Relaxed structures: Fd-3m C(111) on F-43m AlSb(111)A

12 cells of C(111) on 4 of AlSb(111)A, with [11-2] along [10-1]; the film is strained by +0.0% and +0.0% in the plane and +0.1% along its normal. The learned potential PET-MAD placed the film on the substrate, for up to three pairs of terminations. DFT then relaxed up to 6 Å on each side of the interface, with the rest of the substrate held and the rest of the film rigid, and the same atoms of each slab alone.

The interface (Al28C168H12Sb28), relaxed in r2SCAN+rVV10:
236
Lattice="8.7189 0 0 -4.3594 7.5508 0 0 0 51.84" pbc="T T F"
Sb 4.359 2.458 6.506
Sb -2.126 6.327 6.511
Sb 2.126 6.329 6.513
Al 4.357 0.007 7.674
Al 2.756 4.11 7.745
Al 5.966 4.109 7.747
Al 4.362 6.901 7.747
Sb 0.003 0.021 10.336
Sb -2.167 3.775 10.337
Sb 2.175 3.778 10.337
Sb 4.361 0.006 10.353
Al 2.193 1.262 11.224
Al 6.529 1.259 11.223
Al 4.364 5.043 11.233
Al 0.002 5.053 11.223
Sb 2.18 1.258 13.902
Sb 6.539 1.258 13.902
Sb 0 5.034 13.902
Sb 4.359 5.034 13.902
Al 0 2.517 14.792
Al 4.359 2.517 14.792
Al -2.18 6.292 14.792
Al 2.18 6.292 14.792
Sb 0 2.517 17.462
Sb 4.359 2.517 17.462
Sb -2.18 6.292 17.462
Sb 2.18 6.292 17.462
Al 0 0 18.352
Al 4.359 0 18.352
Al -2.18 3.775 18.352
Al 2.18 3.775 18.352
Sb 0 0 21.021
Sb 4.359 0 21.021
Sb -2.18 3.775 21.021
Sb 2.18 3.775 21.021
Al 2.18 1.258 21.911
Al 6.539 1.258 21.911
Al 0 5.034 21.911
Al 4.359 5.034 21.911
Sb 2.18 1.258 24.581
Sb 6.539 1.258 24.581
Sb 0 5.034 24.581
Sb 4.359 5.034 24.581
Al 0 2.507 25.404
Al 4.356 2.533 25.368
Al -2.187 6.285 25.577
Al 2.195 6.279 25.587
Sb -0.759 2.788 27.928
Sb 3.763 2.95 27.866
Al 3.249 5.817 28.016
Sb -2.705 6.474 28.297
Sb 6.444 0.627 29.074
Sb 1.137 4.375 29.391
Al 5.454 4.107 29.599
Al 0.585 1.019 29.734
Al 3.679 1.101 29.773
C 6.534 1.03 31.335
C 2.175 1.052 31.345
C 0 2.257 31.325
C 4.326 2.268 31.324
C 6.509 3.555 31.281
C 0.007 4.8 31.32
C 4.359 4.788 31.27
C 4.349 7.348 31.321
C -0.038 7.352 31.314
C 2.133 3.571 31.351
C -2.197 6.067 31.474
C 2.164 6.07 31.451
C -0.743 3.535 31.748
C -0.745 6.072 31.705
C 3.63 6.065 31.666
C 7.975 1.028 31.847
C 1.435 2.303 31.838
C 5.784 2.29 31.785
C 3.608 3.546 31.765
C 5.798 4.815 31.82
C -2.915 7.322 31.792
C 1.425 7.329 31.79
C 3.614 1.035 31.903
C 1.438 4.821 31.877
C 3.61 1.032 33.415
C 7.962 1.034 33.39
C 1.436 2.294 33.389
C 5.794 2.285 33.364
C -0.75 3.542 33.357
C 3.608 3.55 33.361
C 1.431 4.81 33.416
C 5.79 4.811 33.397
C -0.753 6.059 33.389
C 3.605 6.063 33.382
C -2.924 7.324 33.398
C 1.43 7.328 33.389
C 0.701 1.033 33.892
C 5.066 1.034 33.897
C 2.885 2.296 33.901
C 7.239 2.293 33.887
C 0.701 3.546 33.894
C 5.063 3.545 33.876
C -1.475 4.801 33.877
C 2.888 4.805 33.883
C 0.703 6.07 33.888
C 5.061 6.069 33.878
C -1.475 7.319 33.895
C 2.885 7.322 33.883
C 0.703 1.033 35.435
C 5.063 1.033 35.435
C 2.883 2.291 35.435
C 7.242 2.291 35.435
C 0.703 3.55 35.435
C 5.063 3.55 35.435
C -1.476 4.808 35.435
C 2.883 4.808 35.435
C 0.703 6.067 35.435
C 5.063 6.067 35.435
C -1.476 7.325 35.435
C 2.883 7.325 35.435
C 2.156 1.033 35.95
C 6.516 1.033 35.95
C -0.023 2.291 35.95
C 4.336 2.291 35.95
C 2.156 3.55 35.95
C 6.516 3.55 35.95
C -0.023 4.808 35.95
C 4.336 4.808 35.95
C -2.203 6.067 35.95
C 2.156 6.067 35.95
C -0.023 7.325 35.95
C 4.336 7.325 35.95
C 2.156 1.033 37.493
C 6.516 1.033 37.493
C -0.023 2.291 37.493
C 4.336 2.291 37.493
C 2.156 3.55 37.493
C 6.516 3.55 37.493
C -0.023 4.808 37.493
C 4.336 4.808 37.493
C -2.203 6.067 37.493
C 2.156 6.067 37.493
C -0.023 7.325 37.493
C 4.336 7.325 37.493
C 3.61 1.033 38.007
C 7.969 1.033 38.007
C 1.43 2.291 38.007
C 5.789 2.291 38.007
C -0.75 3.55 38.007
C 3.61 3.55 38.007
C 1.43 4.808 38.007
C 5.789 4.808 38.007
C -0.75 6.067 38.007
C 3.61 6.067 38.007
C -2.929 7.325 38.007
C 1.43 7.325 38.007
C 3.61 1.033 39.55
C 7.969 1.033 39.55
C 1.43 2.291 39.55
C 5.789 2.291 39.55
C -0.75 3.55 39.55
C 3.61 3.55 39.55
C 1.43 4.808 39.55
C 5.789 4.808 39.55
C -0.75 6.067 39.55
C 3.61 6.067 39.55
C -2.929 7.325 39.55
C 1.43 7.325 39.55
C 0.703 1.033 40.065
C 5.063 1.033 40.065
C 2.883 2.291 40.065
C 7.242 2.291 40.065
C 0.703 3.55 40.065
C 5.063 3.55 40.065
C -1.476 4.808 40.065
C 2.883 4.808 40.065
C 0.703 6.067 40.065
C 5.063 6.067 40.065
C -1.476 7.325 40.065
C 2.883 7.325 40.065
C 0.704 1.032 41.602
C 5.063 1.032 41.602
C 2.884 2.291 41.602
C 7.243 2.291 41.602
C 0.704 3.549 41.602
C 5.063 3.549 41.602
C -1.476 4.808 41.602
C 2.883 4.808 41.602
C 0.704 6.066 41.602
C 5.063 6.066 41.602
C -1.476 7.324 41.602
C 2.883 7.324 41.602
C 2.157 1.032 42.114
C 6.516 1.032 42.114
C -0.023 2.291 42.114
C 4.337 2.291 42.114
C 2.157 3.549 42.114
C 6.516 3.549 42.114
C -0.023 4.808 42.114
C 4.337 4.808 42.114
C -2.203 6.066 42.114
C 2.157 6.066 42.114
C -0.023 7.325 42.114
C 4.337 7.325 42.114
C 2.158 1.032 43.656
C 6.517 1.032 43.656
C -0.022 2.291 43.656
C 4.337 2.291 43.656
C 2.158 3.549 43.656
C 6.517 3.549 43.656
C -0.022 4.807 43.656
C 4.337 4.807 43.656
C -2.202 6.066 43.656
C 2.157 6.066 43.656
C -0.022 7.324 43.656
C 4.337 7.324 43.656
C 3.611 1.032 44.14
C 7.97 1.032 44.14
C 1.431 2.291 44.14
C 5.79 2.291 44.14
C -0.749 3.549 44.14
C 3.611 3.549 44.14
C 1.431 4.808 44.14
C 5.79 4.808 44.14
C -0.749 6.066 44.14
C 3.611 6.066 44.14
C -2.928 7.324 44.14
C 1.431 7.324 44.14
H 3.612 1.032 45.24
H 7.971 1.032 45.24
H 1.432 2.291 45.24
H 5.791 2.291 45.24
H -0.748 3.549 45.24
H 3.612 3.549 45.24
H 1.432 4.808 45.24
H 5.791 4.808 45.24
H -0.748 6.066 45.24
H 3.612 6.066 45.24
H -2.928 7.325 45.24
H 1.432 7.325 45.24

The strained slab of Fd-3m C(111) alone (C168H12), relaxed in r2SCAN+rVV10:
180
Lattice="8.7189 0 0 -4.3594 7.5508 0 0 0 28" pbc="T T F"
C 2.219 0.769 7.185
C 6.577 0.768 7.185
C 0.038 2.028 7.183
C 4.398 2.028 7.185
C 2.218 3.284 7.186
C 6.577 3.286 7.184
C 0.038 4.545 7.186
C 4.398 4.543 7.185
C -2.142 5.804 7.184
C 2.217 5.801 7.186
C 0.039 7.061 7.185
C 4.396 7.06 7.185
C 5.852 2.029 7.449
C -2.868 7.064 7.45
C 3.673 0.771 7.454
C 8.032 0.771 7.451
C 1.492 2.028 7.452
C -0.688 3.288 7.451
C 3.672 3.287 7.452
C 1.493 4.545 7.457
C 5.852 4.547 7.452
C -0.687 5.805 7.452
C 3.671 5.803 7.453
C 1.492 7.062 7.451
C 3.683 0.791 9.14
C 8.042 0.787 9.133
C 1.498 2.046 9.138
C 5.864 2.05 9.138
C -0.679 3.302 9.136
C 3.686 3.302 9.139
C 1.503 4.563 9.142
C 5.866 4.566 9.136
C -0.681 5.825 9.14
C 3.682 5.823 9.14
C -2.859 7.08 9.135
C 1.502 7.082 9.139
C 0.775 0.787 9.623
C 5.138 0.792 9.622
C 2.951 2.048 9.622
C 7.317 2.044 9.623
C 0.773 3.306 9.623
C 5.14 3.309 9.623
C -1.401 4.564 9.623
C 2.959 4.561 9.622
C 0.774 5.824 9.622
C 5.137 5.822 9.623
C -1.407 7.085 9.623
C 2.956 7.083 9.623
C 0.776 0.791 11.179
C 5.136 0.791 11.179
C 2.956 2.049 11.179
C 7.315 2.049 11.179
C 0.776 3.308 11.179
C 5.136 3.308 11.179
C -1.403 4.566 11.179
C 2.956 4.566 11.179
C 0.776 5.825 11.179
C 5.136 5.825 11.179
C -1.403 7.083 11.179
C 2.956 7.083 11.179
C 2.229 0.791 11.694
C 6.589 0.791 11.694
C 0.05 2.049 11.694
C 4.409 2.049 11.694
C 2.229 3.308 11.694
C 6.589 3.308 11.694
C 0.05 4.566 11.694
C 4.409 4.566 11.694
C -2.13 5.825 11.694
C 2.229 5.825 11.694
C 0.05 7.083 11.694
C 4.409 7.083 11.694
C 2.229 0.791 13.237
C 6.589 0.791 13.237
C 0.05 2.049 13.237
C 4.409 2.049 13.237
C 2.229 3.308 13.237
C 6.589 3.308 13.237
C 0.05 4.566 13.237
C 4.409 4.566 13.237
C -2.13 5.825 13.237
C 2.229 5.825 13.237
C 0.05 7.083 13.237
C 4.409 7.083 13.237
C 3.683 0.791 13.751
C 8.042 0.791 13.751
C 1.503 2.049 13.751
C 5.862 2.049 13.751
C -0.677 3.308 13.751
C 3.683 3.308 13.751
C 1.503 4.566 13.751
C 5.862 4.566 13.751
C -0.677 5.825 13.751
C 3.683 5.825 13.751
C -2.857 7.083 13.751
C 1.503 7.083 13.751
C 3.683 0.791 15.294
C 8.042 0.791 15.294
C 1.503 2.049 15.294
C 5.862 2.049 15.294
C -0.677 3.308 15.294
C 3.683 3.308 15.294
C 1.503 4.566 15.294
C 5.862 4.566 15.294
C -0.677 5.825 15.294
C 3.683 5.825 15.294
C -2.857 7.083 15.294
C 1.503 7.083 15.294
C 0.776 0.791 15.809
C 5.136 0.791 15.809
C 2.956 2.049 15.809
C 7.315 2.049 15.809
C 0.776 3.308 15.809
C 5.136 3.308 15.809
C -1.403 4.566 15.809
C 2.956 4.566 15.809
C 0.776 5.825 15.809
C 5.136 5.825 15.809
C -1.403 7.083 15.809
C 2.956 7.083 15.809
C 0.777 0.79 17.346
C 5.136 0.79 17.346
C 2.956 2.049 17.346
C 7.316 2.049 17.346
C 0.777 3.307 17.346
C 5.136 3.307 17.346
C -1.403 4.566 17.346
C 2.956 4.566 17.346
C 0.777 5.824 17.346
C 5.136 5.824 17.346
C -1.403 7.083 17.346
C 2.956 7.083 17.346
C 2.23 0.79 17.858
C 6.589 0.79 17.858
C 0.05 2.049 17.858
C 4.41 2.049 17.858
C 2.23 3.307 17.858
C 6.589 3.307 17.858
C 0.05 4.566 17.858
C 4.41 4.566 17.858
C -2.13 5.824 17.858
C 2.23 5.824 17.858
C 0.05 7.083 17.858
C 4.41 7.083 17.858
C 2.23 0.79 19.4
C 6.59 0.79 19.4
C 0.051 2.049 19.4
C 4.41 2.049 19.4
C 2.23 3.307 19.4
C 6.59 3.307 19.4
C 0.051 4.566 19.4
C 4.41 4.566 19.4
C -2.129 5.824 19.4
C 2.23 5.824 19.4
C 0.051 7.083 19.4
C 4.41 7.083 19.4
C 3.684 0.79 19.884
C 8.043 0.79 19.884
C 1.504 2.049 19.884
C 5.863 2.049 19.884
C -0.676 3.307 19.884
C 3.684 3.307 19.884
C 1.504 4.566 19.884
C 5.863 4.566 19.884
C -0.676 5.824 19.884
C 3.684 5.824 19.884
C -2.856 7.083 19.884
C 1.504 7.083 19.884
H 3.684 0.79 20.984
H 8.044 0.79 20.984
H 1.505 2.049 20.984
H 5.864 2.049 20.984
H -0.675 3.307 20.984
H 3.684 3.307 20.984
H 1.505 4.566 20.984
H 5.864 4.566 20.984
H -0.675 5.824 20.984
H 3.684 5.824 20.984
H -2.855 7.083 20.984
H 1.505 7.083 20.984
